Relaxed structures from a DFT study of gaseous VO(OH)3; name: trihydroxooxovanadium

They can include metastable forms and fragments. An ion may have rearranged or come apart. Learned potentials proposed many of the starting structures.

The neutral form of VO(OH)3 (3 H, 4 O and 1 V atoms, singlet), relaxed in ωB97X-D3(BJ):
8
pbc="F F F"
V -0.012 -0.009 -0.006
O -1.084 -0.908 -0.678
O -0.706 0.763 1.423
H -1.617 0.605 1.687
O 0.515 1.228 -1.153
H 0.15 1.277 -2.041
O 1.368 -1.005 0.469
H 1.385 -1.951 0.3

The cation of VO(OH)3 (3 H, 4 O and 1 V atoms, charge +1, doublet), relaxed in ωB97X-D3(BJ):
8
pbc="F F F"
V -0.198 0.052 0.012
O -1.185 -0.933 -0.633
O -0.851 0.83 1.388
H -1.693 0.717 1.854
O 0.489 1.125 -1.135
H 0.388 1.2 -2.095
O 1.175 -1.309 0.594
H 1.878 -1.683 0.015

The anion of VO(OH)3 (3 H, 4 O and 1 V atoms, charge -1, doublet), relaxed in ωB97X-D3(BJ):
8
pbc="F F F"
V -0.521 -0.035 0.244
O -1.712 -0.898 0.881
O -0.987 1.167 -1.11
H -0.238 1.59 -1.535
O 0.603 0.786 1.507
H 1.455 0.339 1.504
O 0.859 -1.151 -0.428
H 0.541 -1.797 -1.063
